Relaxed point defects in In3CdGeN5 (C2221)

Each is one defect in a periodic cell, named by the atoms that it adds and removes. Nearby atoms may have rearranged, and its site needn't be the most stable one. Unless it was free, the lattice is the bulk crystal's, which may come from another functional.

Ge in place of one N atom (Cd8Ge9In24N39, charge +2, atomic moments summing to 0.7 μB), relaxed in r2SCAN:
80
Lattice="0 9.9507 0 0 4.9754 -9.9311 -11.7894 2.4877 4.9656" pbc="T T T"
N -2.478 8.866 -8.824
N -2.482 13.854 -8.816
N -0.005 11.265 -8.691
Cd -3.584 7.444 -7.473
In -1.306 10.035 -7.466
Cd -3.623 12.447 -7.475
In -5.86 14.9 -7.454
In -1.22 4.971 -7.442
N -7.093 6.367 -6.412
N -7.108 11.381 -6.409
N -0.107 8.773 -6.171
N -2.467 6.053 -6.083
N -4.636 8.883 -6.081
N -2.528 11.075 -6.067
N -4.675 13.84 -6.04
In -5.792 7.419 -5.057
Ge -3.536 4.958 -4.989
In -10.532 7.45 -4.95
In -1.322 7.474 -4.959
Ge -3.57 9.95 -4.975
In -5.882 12.418 -4.985
In -10.592 12.506 -5.024
Cd -8.132 14.858 -5.035
Cd -8.145 9.961 -4.947
In -1.311 12.404 -4.949
N -2.483 3.873 -3.865
N -4.624 6.036 -3.921
N -2.501 8.882 -3.857
N -4.688 11.013 -3.91
N -9.259 6.286 -3.656
N -6.991 8.49 -3.656
N -11.756 8.758 -3.702
N -0.013 11.256 -3.698
N -9.288 11.423 -3.659
N -0.151 6.305 -3.586
N -7.081 13.492 -3.559
Ge -8.005 7.276 -2.68
In -10.715 10.272 -2.624
In -5.776 4.894 -2.531
Cd -3.609 7.47 -2.493
In -5.862 9.916 -2.503
In -1.235 9.939 -2.477
Cd -3.591 12.386 -2.502
Ge -8.219 12.461 -2.499
In -10.489 14.916 -2.479
In -1.348 4.955 -2.395
N -7 6.279 -1.466
N -7.107 11.349 -1.446
N -9.303 13.508 -1.381
Ge -9.311 8.584 -1.258
N -0.018 3.685 -1.225
N -11.785 6.16 -1.229
N -0.002 8.689 -1.212
N -4.622 3.857 -1.069
N -2.535 6.09 -1.059
N -4.675 8.872 -1.064
N -2.479 11.024 -1.091
In -5.866 2.514 0.005
In -1.306 2.481 -0.005
Cd -8.177 4.975 -0.024
Ge -3.576 4.97 0.023
In -5.867 7.425 -0.042
In -1.293 7.486 0
Ge -3.565 9.943 0.003
In -10.582 12.479 0.016
Cd -7.998 10.224 0.228
In -10.852 7.307 0.337
N -4.695 6.037 1.075
N -4.69 11.015 1.056
N -7.145 8.507 1.346
N -7.116 3.562 1.408
N -9.319 6.298 1.416
N -9.354 11.424 1.44
Ge -8.211 2.518 2.518
In -5.895 4.971 2.481
Ge -8.248 7.44 2.467
In -10.545 9.983 2.492
In -10.525 4.917 2.56
N -9.318 8.556 3.524
N -9.27 3.582 3.645

Ge in place of one N atom (Cd8Ge9In24N39, charge +4, atomic moments summing to 0.7 μB), loosely relaxed in r2SCAN:
80
Lattice="0 9.9507 0 0 4.9754 -9.9311 -11.7894 2.4877 4.9656" pbc="T T T"
N -2.448 8.913 -8.836
N -2.495 13.847 -8.811
N -0.066 6.297 -8.629
Cd -3.492 7.458 -7.548
In -1.275 4.969 -7.402
In -1.226 9.983 -7.435
Cd -3.578 12.428 -7.426
In -5.835 14.883 -7.437
N -7.046 11.422 -6.419
N -7.177 6.43 -6.291
N -0.022 8.689 -6.19
N -4.552 8.953 -6.133
N -2.51 6.076 -6.031
N -2.436 11.085 -6.035
N -4.654 13.857 -6.001
In -5.348 7.366 -5.144
In -10.853 7.476 -4.951
Ge -3.504 9.989 -4.96
Cd -8.225 10.314 -5.007
In -10.631 12.456 -4.95
Cd -8.167 14.67 -4.982
Ge -3.495 4.915 -4.93
In -1.276 7.473 -4.947
Ge -7.963 7.621 -4.887
In -5.828 12.441 -4.942
In -1.199 12.437 -4.943
N -2.499 8.861 -3.858
N -4.698 10.976 -3.887
N -2.435 3.84 -3.838
N -4.601 5.992 -3.823
N -0.034 6.27 -3.687
N -9.143 6.605 -3.684
N -11.779 13.78 -3.721
N -9.348 11.381 -3.527
N -7.077 13.488 -3.512
In -1.262 9.964 -2.497
Cd -3.603 12.43 -2.471
In -10.502 14.936 -2.491
In -5.884 4.972 -2.448
In -1.234 4.968 -2.448
Cd -3.556 7.484 -2.419
In -10.562 9.967 -2.448
In -5.88 9.976 -2.422
Ge -8.219 12.452 -2.445
Ge -8.271 7.517 -2.193
N -7.084 6.413 -1.369
N -7.125 11.369 -1.391
N -9.292 13.573 -1.384
N -11.738 6.196 -1.259
N -9.393 8.599 -1.263
N -0.056 8.641 -1.259
N -4.669 3.906 -1.059
N -2.48 6.052 -1.093
N -2.491 11.04 -1.09
N -4.682 8.879 -1.048
In -5.86 2.487 -0.01
In -1.31 2.507 -0.003
Cd -8.195 4.964 0.033
Ge -3.562 4.988 0.005
In -1.328 7.458 0.015
Cd -8.166 9.981 0.03
Ge -3.559 9.961 0.017
In -10.581 12.457 -0.024
In -10.624 7.449 0.102
In -5.854 7.491 0.062
N -4.662 6.061 1.079
N -4.687 11.031 1.092
N -11.73 13.721 1.298
N -7.092 3.557 1.414
N -9.284 6.352 1.405
N -7.118 8.578 1.43
N -9.347 11.348 1.364
Ge -8.227 2.459 2.344
In -10.501 4.988 2.525
In -5.872 4.99 2.458
Ge -8.219 7.484 2.465
In -10.541 9.953 2.491
N -9.352 8.513 3.565
N -9.217 3.445 3.73
N -11.776 6.153 3.75

Ge in place of one Cd atom (Cd7Ge9In24N40, charge +2), relaxed in r2SCAN:
80
Lattice="0 9.9507 0 0 4.9754 -9.9311 -11.7894 2.4877 4.9656" pbc="T T T"
N -2.486 8.869 -8.828
N -2.461 13.829 -8.833
In -1.24 9.964 -7.453
In -5.863 14.945 -7.454
In -1.23 4.972 -7.446
Cd -3.599 7.479 -7.438
Cd -3.592 12.438 -7.449
N -7.099 11.456 -6.488
N -7.127 6.343 -6.369
N -0.03 8.65 -6.212
N -2.502 6.049 -6.074
N -2.492 11.041 -6.06
N -4.706 8.889 -6.03
N -4.706 13.84 -6.044
Cd -8.178 9.959 -5.052
Ge -3.58 4.965 -4.971
In -10.537 7.46 -4.966
In -5.906 7.462 -4.965
In -1.317 7.46 -4.966
Ge -3.58 9.957 -4.96
In -10.554 12.436 -4.967
In -5.916 12.437 -4.966
In -1.271 12.436 -4.965
Cd -8.178 14.913 -4.881
N -2.492 3.881 -3.871
N -4.706 6.033 -3.902
N -2.501 8.871 -3.859
N -4.706 11.034 -3.888
N -0.03 6.271 -3.719
N -11.755 8.741 -3.709
N -11.764 13.733 -3.719
N -7.127 8.58 -3.562
N -9.29 11.313 -3.597
N -9.297 6.446 -3.498
N -7.098 13.418 -3.444
In -5.892 4.971 -2.461
In -1.239 4.957 -2.478
Cd -3.599 7.444 -2.494
In -5.862 9.928 -2.478
In -1.231 9.95 -2.486
In -10.529 9.968 -2.48
Cd -3.593 12.435 -2.482
In -10.497 14.927 -2.46
Ge -8.172 7.517 -2.442
Ge -8.27 12.372 -2.432
N -7.104 6.413 -1.391
N -9.309 13.493 -1.352
N -11.764 6.195 -1.229
N -9.176 8.75 -1.189
N -7.256 11.15 -1.215
N -4.69 3.883 -1.061
N -2.486 6.052 -1.104
N -4.648 8.88 -1.07
N -2.461 11.044 -1.099
In -1.262 2.49 0.014
Cd -8.183 4.974 -0.001
Ge -3.567 4.972 0
In -10.592 7.489 0.02
In -5.863 7.484 -0.014
In -1.262 7.455 -0.011
Ge -8.205 9.948 -0.001
Ge -3.53 9.95 0
In -10.592 12.408 -0.02
In -5.865 12.413 0.012
N -4.69 6.063 1.06
N -4.649 11.019 1.069
N -7.254 8.747 1.212
N -9.176 11.146 1.188
N -11.764 13.702 1.229
N -7.103 3.534 1.389
N -9.309 6.404 1.353
Ge -8.17 2.429 2.439
Ge -8.269 7.527 2.43
In -10.497 4.97 2.46
In -5.892 4.977 2.462
In -10.529 9.927 2.479
N -9.297 3.499 3.497
N -9.289 8.584 3.596
N -11.765 6.162 3.721
N -11.757 11.155 3.709

Ge in place of one In atom (Cd8Ge9In23N40, charge +1), relaxed in r2SCAN:
80
Lattice="0 9.9507 0 0 4.9754 -9.9311 -11.7894 2.4877 4.9656" pbc="T T T"
N -2.48 8.849 -8.849
N -2.474 13.875 -8.794
N -0.004 6.285 -8.714
N -0.012 11.217 -8.655
Cd -3.595 7.465 -7.453
In -1.215 5.028 -7.435
In -1.246 9.912 -7.449
Cd -3.598 12.44 -7.449
In -5.881 14.937 -7.447
N -7.125 6.387 -6.385
N -7.11 11.387 -6.375
N -0.019 3.706 -6.2
N -0.136 8.511 -6.104
N -2.47 11.018 -6.077
N -4.68 8.853 -6.048
N -4.611 13.908 -6.029
N -2.357 6.219 -5.947
In -10.557 7.467 -4.969
In -5.923 7.467 -4.967
Ge -1.259 7.461 -4.971
Ge -3.526 9.893 -5.009
Cd -8.2 9.967 -4.964
In -10.577 12.441 -4.966
In -5.838 12.439 -4.968
In -1.293 12.44 -4.967
Cd -8.2 14.916 -4.972
Ge -3.531 5.036 -4.925
N -2.349 8.708 -3.991
N -2.472 3.912 -3.859
N -4.682 6.079 -3.886
N -4.606 10.973 -3.908
N -0.138 6.421 -3.827
N -0.017 11.225 -3.737
N -9.316 6.374 -3.579
N -9.346 11.349 -3.564
N -7.108 13.495 -3.563
N -7.124 8.547 -3.549
In -5.898 4.975 -2.485
In -1.247 5.014 -2.489
Ge -8.228 7.464 -2.481
Cd -3.594 7.468 -2.485
In -10.528 9.932 -2.473
In -5.877 9.947 -2.49
In -1.21 9.904 -2.502
Ge -8.227 12.426 -2.483
Cd -3.598 12.442 -2.487
In -10.519 14.927 -2.469
N -7.124 6.383 -1.412
N -9.312 8.554 -1.376
N -7.099 11.361 -1.423
N -9.339 13.491 -1.375
N -0.01 3.715 -1.278
N -0.004 8.644 -1.22
N -4.671 3.904 -1.077
N -2.48 6.082 -1.09
N -4.656 8.871 -1.073
N -2.47 11.007 -1.144
In -5.894 2.496 -0.002
In -1.283 2.489 -0.047
Cd -8.217 4.978 -0.003
Ge -3.562 4.977 -0.003
In -10.593 7.502 -0.009
In -5.895 7.459 -0.006
In -1.285 7.466 0.044
Cd -8.171 9.954 -0.002
Ge -3.551 9.955 -0.004
In -10.591 12.405 0.005
N -4.67 6.053 1.07
N -4.658 11.036 1.068
N -7.122 3.573 1.407
N -9.34 6.417 1.37
N -7.1 8.545 1.416
N -9.31 11.354 1.371
Ge -8.228 2.494 2.476
In -10.521 4.98 2.463
In -5.895 4.981 2.48
Ge -8.229 7.482 2.477
In -10.527 9.977 2.466
N -9.315 3.585 3.574
N -9.347 8.559 3.56

In in place of one N atom (Cd8Ge8In25N39, charge +2), loosely relaxed in r2SCAN:
80
Lattice="0 9.9507 0 0 4.9754 -9.9311 -11.7894 2.4877 4.9656" pbc="T T T"
N -2.451 8.846 -8.836
N -2.491 13.843 -8.84
In -1.243 4.978 -7.495
Cd -3.574 7.447 -7.475
In -1.227 9.96 -7.479
Cd -3.6 12.439 -7.478
N -7.146 11.39 -6.458
N -7.114 6.371 -6.434
N -0.077 3.611 -6.255
N -0.052 8.689 -6.164
N -2.46 6.048 -6.089
N -4.667 8.861 -6.086
N -2.529 11.001 -6.13
N -4.697 13.849 -6.083
In -5.816 7.401 -5.059
Cd -8.169 14.879 -5.054
Ge -3.548 4.954 -5.013
In -10.533 7.484 -4.978
In -1.373 7.512 -4.957
Ge -3.597 9.945 -5.002
Cd -8.153 9.989 -4.95
In -1.379 12.334 -4.993
In -10.558 12.418 -4.956
In -5.908 12.437 -5.015
N -4.698 11.038 -3.951
N -2.459 3.879 -3.898
N -4.632 6.026 -3.929
N -2.526 8.918 -3.857
N -9.268 6.319 -3.67
N -7.01 8.507 -3.661
N -11.706 8.755 -3.666
N -0.034 11.274 -3.723
N -11.764 13.727 -3.733
N -7.117 13.513 -3.601
N -0.276 6.358 -3.507
N -9.294 11.318 -3.545
Ge -8.044 7.32 -2.692
In -5.792 4.884 -2.543
Cd -3.592 7.462 -2.514
In -5.85 9.93 -2.524
In -1.231 9.945 -2.474
Cd -3.573 12.378 -2.52
Ge -8.206 12.46 -2.51
In -10.479 14.92 -2.499
In -10.543 10.006 -2.394
In -1.412 4.935 -2.315
N -7.002 6.302 -1.466
N -7.005 11.429 -1.485
N -9.305 13.499 -1.391
N -4.578 3.886 -1.1
N -4.651 8.892 -1.098
N -2.453 11.047 -1.086
N -2.552 6.123 -1.023
In -8.855 8.166 -0.46
In -5.76 7.415 -0.062
In -1.235 2.465 0.022
In -5.781 2.553 -0.004
Cd -8.156 4.917 -0.048
Ge -3.555 4.967 0.041
In -1.258 7.482 0.011
Ge -3.547 9.953 -0.018
In -10.619 12.485 0
Cd -8.02 10.566 0.181
In -11.295 7.296 0.321
N -4.674 11.015 1.048
N -4.687 6.014 1.094
N -9.364 6.477 1.195
N -7.214 8.518 1.221
N -7.113 3.553 1.391
N -9.425 11.477 1.498
Ge -8.269 7.473 2.448
In -5.891 9.931 2.42
Ge -8.229 2.554 2.531
In -10.518 4.971 2.462
In -5.908 4.966 2.482
In -10.564 9.959 2.502
N -9.345 8.525 3.539
N -9.282 3.662 3.61
N -11.777 6.169 3.716
N -11.785 11.188 3.754

In in place of one N atom (Cd8Ge8In25N39, charge +4), loosely relaxed in r2SCAN:
80
Lattice="0 9.9507 0 0 4.9754 -9.9311 -11.7894 2.4877 4.9656" pbc="T T T"
N -2.452 8.852 -8.841
N -2.508 13.844 -8.839
In -1.275 4.983 -7.486
Cd -3.569 7.456 -7.486
In -1.222 9.949 -7.471
Cd -3.595 12.448 -7.446
N -7.119 6.371 -6.417
N -7.124 11.399 -6.432
N -0.088 3.617 -6.262
N -0.019 8.65 -6.179
N -2.486 6.058 -6.074
N -4.652 8.884 -6.093
N -2.514 11.001 -6.125
N -4.7 13.858 -6.06
In -5.779 7.421 -5.103
Cd -8.148 14.851 -5.074
Ge -3.566 4.968 -4.986
In -10.583 7.497 -5.013
In -1.368 7.508 -4.966
Cd -8.188 10.01 -4.998
Ge -3.586 9.956 -4.995
In -10.576 12.424 -4.952
In -1.391 12.352 -4.979
In -5.9 12.452 -4.984
N -2.473 3.895 -3.88
N -4.671 6.048 -3.904
N -2.517 8.912 -3.865
N -4.688 11.048 -3.941
N -9.315 6.328 -3.679
N -7.021 8.559 -3.688
N -11.733 8.74 -3.675
N -0.035 11.27 -3.735
N -11.778 13.728 -3.731
N -0.206 6.342 -3.568
N -9.289 11.327 -3.56
N -7.126 13.541 -3.567
Ge -7.943 7.22 -2.923
In -5.813 4.909 -2.51
Cd -3.583 7.476 -2.519
In -10.539 9.995 -2.457
In -5.841 9.964 -2.516
In -1.246 9.955 -2.481
Cd -3.586 12.41 -2.498
Ge -8.216 12.459 -2.502
In -10.509 14.903 -2.485
In -1.383 4.955 -2.339
N -7.029 11.423 -1.476
N -7.132 6.447 -1.411
N -9.322 13.498 -1.389
N -0.022 8.691 -1.224
N -4.627 3.921 -1.074
N -4.643 8.912 -1.112
N -2.46 11.064 -1.093
N -2.548 6.123 -1.042
In -8.645 7.913 -0.427
In -5.801 2.54 0.003
In -1.242 2.478 0.014
Cd -8.201 4.84 0.004
Ge -3.547 4.979 0.041
In -5.678 7.468 -0.011
In -1.276 7.483 0.019
Ge -3.541 9.972 -0.018
In -10.63 12.467 0.003
Cd -8.026 10.477 0.164
In -11.249 7.273 0.289
N -4.678 11.02 1.048
N -4.676 6.024 1.103
N -9.347 6.472 1.227
N -7.196 8.512 1.259
N -7.104 3.546 1.416
N -9.408 11.438 1.47
In -5.873 9.947 2.44
Ge -8.235 2.529 2.52
In -10.541 4.963 2.47
In -5.903 4.978 2.485
Ge -8.256 7.475 2.493
In -10.566 9.963 2.517
N -9.297 3.64 3.593
N -9.352 8.527 3.553
N -11.779 6.177 3.711

In in place of one N atom (Cd8Ge8In25N39, charge -2), loosely relaxed in r2SCAN:
80
Lattice="0 9.9507 0 0 4.9754 -9.9311 -11.7894 2.4877 4.9656" pbc="T T T"
In -0.114 6.346 -8.674
Cd -3.503 7.435 -7.495
In -1.206 9.93 -7.478
Cd -3.661 12.358 -7.417
In -5.846 14.923 -7.436
In -1.416 4.715 -7.224
N -7.091 6.377 -6.403
N -7.125 11.33 -6.388
N -4.659 8.836 -6.067
N -2.48 11.002 -6.066
N -2.59 6.034 -5.973
N -4.699 13.825 -6.006
In -10.312 7.302 -5.083
In -1.265 7.467 -5.058
In -5.905 7.468 -4.987
Cd -8.229 9.934 -4.963
Ge -3.566 9.909 -4.985
In -10.596 12.417 -4.97
In -5.924 12.399 -4.986
Cd -8.114 14.849 -5.006
Ge -3.649 4.967 -4.9
In -1.315 12.34 -4.851
N -4.733 6.075 -3.863
N -2.46 8.849 -3.892
N -4.707 10.982 -3.949
N -2.526 3.881 -3.847
N -11.781 13.73 -3.726
N -9.173 6.253 -3.564
N -7.119 8.527 -3.561
N -0.005 11.199 -3.623
N -9.189 11.476 -3.605
N -7.02 13.531 -3.542
In -1.274 5.108 -2.592
Cd -3.694 12.426 -2.552
In -5.896 5.01 -2.453
Ge -8.186 7.428 -2.477
Cd -3.627 7.517 -2.509
In -5.906 9.949 -2.506
Ge -8.15 12.523 -2.467
In -10.51 14.918 -2.475
In -1.225 9.898 -2.433
In -10.177 10.131 -2.293
N -0.054 3.853 -1.392
N -7.1 6.385 -1.38
N -7.084 11.381 -1.419
N -9.272 13.544 -1.357
N -9.184 8.509 -1.293
N -2.599 11.005 -1.199
N -11.727 11.211 -1.223
N -4.659 3.929 -1.089
N -11.784 5.995 -1.099
N -2.518 6.129 -1.135
N -4.727 8.884 -1.081
In -1.554 2.768 -0.26
In -5.829 2.489 -0.024
Cd -8.179 4.99 0.032
Ge -3.646 5.1 -0.025
In -10.566 7.422 -0.03
In -5.95 7.517 0.005
In -1.267 7.473 0.009
Ge -3.587 9.926 -0.009
Cd -8.1 9.972 0.05
In -10.548 12.5 0.053
N -2.617 4.056 1.094
N -4.788 6.099 1.054
N -11.766 8.784 1.135
N -2.603 8.753 1.092
N -4.665 11.017 1.067
N -7.05 3.546 1.359
N -9.313 6.366 1.395
N -9.277 11.345 1.359
N -7.109 8.55 1.469
Ge -8.153 2.476 2.413
In -10.486 9.904 2.421
In -5.889 4.95 2.481
In -10.537 4.986 2.542
Ge -8.231 7.443 2.489
N -9.205 3.567 3.487
N -9.307 8.529 3.586
N -11.748 11.073 3.691

In in place of one N atom (Cd8Ge8In25N39, charge -4), relaxed in r2SCAN:
80
Lattice="0 9.9507 0 0 4.9754 -9.9311 -11.7894 2.4877 4.9656" pbc="T T T"
N -2.411 13.855 -8.757
N -0.104 11.209 -8.714
Cd -3.484 7.425 -7.493
In -1.236 9.881 -7.466
Cd -3.58 12.407 -7.475
In -1.129 4.968 -7.418
In -5.867 9.967 -7.389
N -7.052 11.511 -6.492
N -7.113 16.198 -6.503
N -0.005 8.601 -6.23
N -4.5 8.885 -6.152
N -0.027 3.63 -6.149
N -2.436 6.022 -6.071
N -2.443 11.014 -6.116
N -4.65 13.812 -6.068
Cd -8.426 10.264 -5.265
In -5.712 7.309 -5.201
Ge -3.507 4.897 -4.994
In -1.288 7.452 -4.957
Ge -3.52 9.963 -4.985
In -1.309 12.378 -4.959
In -10.601 12.513 -4.993
In -10.508 7.446 -4.928
In -5.883 12.428 -4.943
Cd -8.177 14.965 -4.94
N -2.408 3.876 -3.867
N -4.59 5.948 -3.932
N -2.471 8.87 -3.866
N -4.483 11.166 -3.924
In -7.191 8.714 -3.697
N -11.754 8.753 -3.723
N -0.036 11.188 -3.74
N -0.062 6.3 -3.64
N -7.106 13.524 -3.551
N -9.48 6.189 -3.511
N -9.404 11.505 -3.539
In -5.909 5.018 -2.5
Cd -3.708 7.507 -2.546
In -10.429 9.922 -2.501
In -1.228 9.92 -2.458
Ge -8.226 12.488 -2.453
In -1.269 5.004 -2.44
Cd -3.511 12.514 -2.423
In -10.636 14.786 -2.421
Ge -8.449 7.262 -2.302
In -5.652 10.187 -2.331
N -0.001 3.702 -1.252
N -7.215 6.216 -1.283
N -7.091 11.506 -1.323
N -9.34 13.508 -1.316
N -9.503 8.451 -1.225
N -4.675 3.929 -1.078
N -2.542 6.106 -1.121
N -2.446 11.035 -1.074
N -4.566 8.887 -0.963
In -5.915 7.445 -0.086
Cd -8.195 9.942 -0.125
In -1.226 2.483 0.002
Ge -3.579 5.002 -0.007
In -1.312 7.478 -0.017
In -10.598 12.374 0.001
In -5.861 2.562 0.074
Cd -8.243 4.881 0.126
In -10.701 7.415 0.134
Ge -3.486 9.958 0.078
N -2.472 3.888 1.037
N -4.696 6.057 1.058
N -4.639 11.042 1.085
N -7.14 8.554 1.288
N -9.297 11.311 1.328
N -9.344 6.365 1.43
N -7.082 3.556 1.509
Ge -8.232 7.531 2.408
In -5.866 9.858 2.396
Ge -8.228 2.43 2.465
In -10.579 4.939 2.457
In -10.507 9.982 2.488
N -9.397 3.495 3.479
N -9.295 8.58 3.565
N -11.783 11.148 3.754

In in place of one N atom (Cd8Ge8In25N39, charge -1, atomic moments summing to 0.7 μB), loosely relaxed in r2SCAN:
80
Lattice="0 9.9507 0 0 4.9754 -9.9311 -11.7894 2.4877 4.9656" pbc="T T T"
N -2.575 8.979 -8.824
In -0.072 6.307 -8.667
Cd -3.538 7.437 -7.466
In -1.202 9.941 -7.456
In -5.896 9.923 -7.446
Cd -3.675 12.346 -7.405
In -5.847 14.913 -7.434
In -1.47 4.729 -7.235
N -7.086 6.375 -6.403
N -7.121 11.337 -6.391
N -0.017 3.537 -6.103
N -4.669 8.845 -6.054
N -2.485 11.003 -6.059
N -2.599 6.04 -5.962
N -4.696 13.824 -5.998
In -10.323 7.287 -5.172
In -5.905 7.464 -4.978
In -1.27 7.465 -5.043
Cd -8.226 9.94 -4.965
Ge -3.569 9.911 -4.975
In -10.575 12.435 -4.963
In -5.93 12.405 -4.975
Cd -8.124 14.867 -4.998
Ge -3.651 4.966 -4.885
In -1.315 12.355 -4.864
N -2.466 8.848 -3.882
N -4.706 10.986 -3.933
N -2.521 3.878 -3.836
N -4.731 6.076 -3.85
N -11.785 13.725 -3.725
N -9.224 6.296 -3.584
N -7.125 8.534 -3.568
N -0.007 11.224 -3.622
N -9.176 11.488 -3.608
N -7.024 13.553 -3.538
In -1.261 5.093 -2.579
Cd -3.689 12.411 -2.55
Ge -8.202 7.445 -2.491
Cd -3.616 7.504 -2.496
In -5.914 9.945 -2.503
In -1.214 9.892 -2.452
Ge -8.144 12.536 -2.464
In -10.517 14.924 -2.482
In -5.889 5.013 -2.436
In -10.207 10.197 -2.288
N -0.035 3.824 -1.352
N -7.115 6.398 -1.39
N -7.088 11.383 -1.418
N -9.279 13.556 -1.36
N -9.23 8.53 -1.333
N -2.555 10.993 -1.159
N -11.74 11.235 -1.184
N -4.643 3.911 -1.084
N -2.505 6.104 -1.123
N -4.717 8.885 -1.084
In -1.574 2.767 -0.309
In -5.828 2.479 -0.022
Cd -8.176 4.995 0.028
Ge -3.625 5.07 -0.014
In -10.572 7.424 -0.045
In -5.932 7.501 0
In -1.268 7.466 0.01
Ge -3.59 9.913 0.007
Cd -8.109 9.962 0.036
In -10.541 12.519 0.068
N -4.768 6.071 1.053
N -2.613 8.733 1.096
N -11.772 8.764 1.138
N -4.658 11.014 1.074
N -7.044 3.548 1.35
N -9.315 6.379 1.383
N -7.103 8.546 1.45
N -9.273 11.344 1.357
Ge -8.137 2.472 2.403
In -10.477 9.888 2.401
In -10.515 4.992 2.531
Ge -8.223 7.448 2.481
N -9.186 3.575 3.471
N -9.299 8.532 3.581
N -11.76 11.043 3.663

In in place of one N atom (Cd8Ge8In25N39, charge -3, atomic moments summing to 0.7 μB), loosely relaxed in r2SCAN:
80
Lattice="0 9.9507 0 0 4.9754 -9.9311 -11.7894 2.4877 4.9656" pbc="T T T"
N -2.454 13.853 -8.796
N -0.115 11.216 -8.703
Cd -3.5 7.413 -7.512
In -1.238 9.874 -7.463
Cd -3.573 12.404 -7.47
In -1.162 4.955 -7.435
In -5.859 9.963 -7.398
N -7.081 6.274 -6.463
N -7.039 11.51 -6.495
N -0.035 3.637 -6.159
N -0.001 8.609 -6.215
N -4.499 8.884 -6.152
N -2.443 6.025 -6.075
N -2.432 11.017 -6.111
N -4.637 13.822 -6.07
In -5.64 7.296 -5.164
Cd -8.455 10.376 -5.241
Ge -3.49 4.891 -4.99
In -1.285 7.448 -4.958
Ge -3.508 9.961 -4.992
In -5.871 12.448 -4.957
In -1.285 12.371 -4.95
In -10.633 12.529 -4.994
In -10.534 7.43 -4.921
Cd -8.175 14.959 -4.944
N -2.397 3.863 -3.867
N -4.563 5.93 -3.902
N -2.471 8.866 -3.867
N -4.489 11.163 -3.939
In -7.239 8.698 -3.767
N -11.766 8.746 -3.72
N -0.005 11.187 -3.721
N -0.057 6.298 -3.642
N -7.107 13.515 -3.552
N -9.483 6.179 -3.517
N -9.44 11.514 -3.527
In -5.908 5.003 -2.496
Cd -3.664 7.489 -2.527
In -10.452 9.917 -2.487
In -1.226 9.919 -2.465
Ge -8.239 12.489 -2.458
In -1.258 4.993 -2.443
In -5.671 10.222 -2.39
Cd -3.512 12.517 -2.43
In -10.639 14.784 -2.414
Ge -8.468 7.255 -2.312
N -7.201 6.247 -1.308
N -7.108 11.473 -1.347
N -9.327 13.513 -1.311
N -9.49 8.454 -1.223
N -4.683 3.919 -1.073
N -2.53 6.088 -1.116
N -2.46 11.028 -1.092
N -4.63 8.892 -1.031
In -5.916 7.444 -0.065
Cd -8.206 9.945 -0.097
In -1.237 2.471 -0.004
Ge -3.578 4.99 -0.006
In -1.317 7.477 -0.017
Ge -3.524 9.953 0.033
In -10.578 12.375 0.011
In -5.882 2.547 0.062
Cd -8.232 4.902 0.115
In -10.701 7.411 0.13
N -2.473 3.878 1.04
N -4.689 6.058 1.056
N -4.658 11.031 1.059
N -7.137 8.561 1.3
N -9.339 6.363 1.43
N -9.284 11.331 1.366
N -7.083 3.563 1.502
Ge -8.231 7.531 2.41
In -5.863 9.87 2.407
Ge -8.201 2.442 2.495
In -10.551 4.93 2.481
In -10.505 9.978 2.49
N -9.331 3.519 3.564
N -9.294 8.574 3.572
N -11.787 6.176 3.718
N -11.786 11.146 3.748

In in place of one Cd atom (Cd7Ge8In25N40, charge +1), relaxed in r2SCAN:
80
Lattice="0 9.9507 0 0 4.9754 -9.9311 -11.7894 2.4877 4.9656" pbc="T T T"
N -2.484 8.863 -8.829
N -2.484 13.836 -8.829
In -1.232 4.972 -7.45
In -1.228 9.952 -7.453
Cd -3.604 7.467 -7.445
Cd -3.598 12.433 -7.445
In -5.866 14.93 -7.435
N -7.116 6.371 -6.378
N -7.109 11.39 -6.414
N -0.005 8.653 -6.207
N -2.49 6.056 -6.072
N -2.481 11.033 -6.068
N -4.685 8.878 -6.03
N -4.68 13.842 -6.03
Ge -3.565 4.971 -4.964
In -10.553 7.46 -4.967
In -5.9 7.461 -4.965
In -1.294 7.461 -4.966
Cd -8.183 9.951 -4.995
Ge -3.564 9.951 -4.967
In -10.559 12.435 -4.966
In -5.905 12.437 -4.965
In -1.281 12.436 -4.964
Cd -8.183 14.922 -4.936
N -2.481 3.89 -3.864
N -4.685 6.045 -3.902
N -2.488 8.867 -3.86
N -4.679 11.032 -3.902
N -0.005 6.267 -3.725
N -11.782 8.744 -3.724
N -11.78 13.729 -3.725
N -9.302 6.4 -3.556
N -7.115 8.552 -3.552
N -9.298 11.338 -3.589
N -7.108 13.484 -3.517
In -5.889 4.976 -2.479
In -1.229 4.97 -2.479
Ge -8.205 7.478 -2.472
Cd -3.603 7.456 -2.487
In -5.863 9.943 -2.498
In -10.525 9.955 -2.496
In -1.232 9.951 -2.482
Ge -8.235 12.418 -2.471
Cd -3.598 12.44 -2.486
In -10.502 14.923 -2.478
N -7.11 6.395 -1.406
N -7.148 11.3 -1.361
N -9.305 13.509 -1.371
N -9.267 8.605 -1.325
N -11.785 6.173 -1.242
N -4.677 3.899 -1.07
N -2.484 6.059 -1.103
N -4.676 8.875 -1.066
N -2.484 11.036 -1.103
In -5.873 2.493 0.002
In -1.279 2.484 0
Cd -8.186 4.973 -0.001
Ge -3.56 4.973 0
In -10.583 7.457 0.005
In -5.873 7.451 -0.004
In -1.278 7.461 0
In -8.182 9.95 -0.001
Ge -3.558 9.948 0
In -10.582 12.438 -0.006
N -4.677 6.047 1.069
N -4.677 11.021 1.065
N -11.782 13.722 1.241
N -9.266 11.292 1.326
N -7.109 3.552 1.406
N -9.306 6.387 1.37
N -7.149 8.596 1.358
Ge -8.203 2.47 2.471
In -10.502 4.973 2.478
In -5.889 4.972 2.48
Ge -8.236 7.479 2.469
In -10.525 9.942 2.494
N -9.3 3.547 3.557
N -9.299 8.559 3.589
N -11.781 6.166 3.725
N -11.783 11.151 3.723
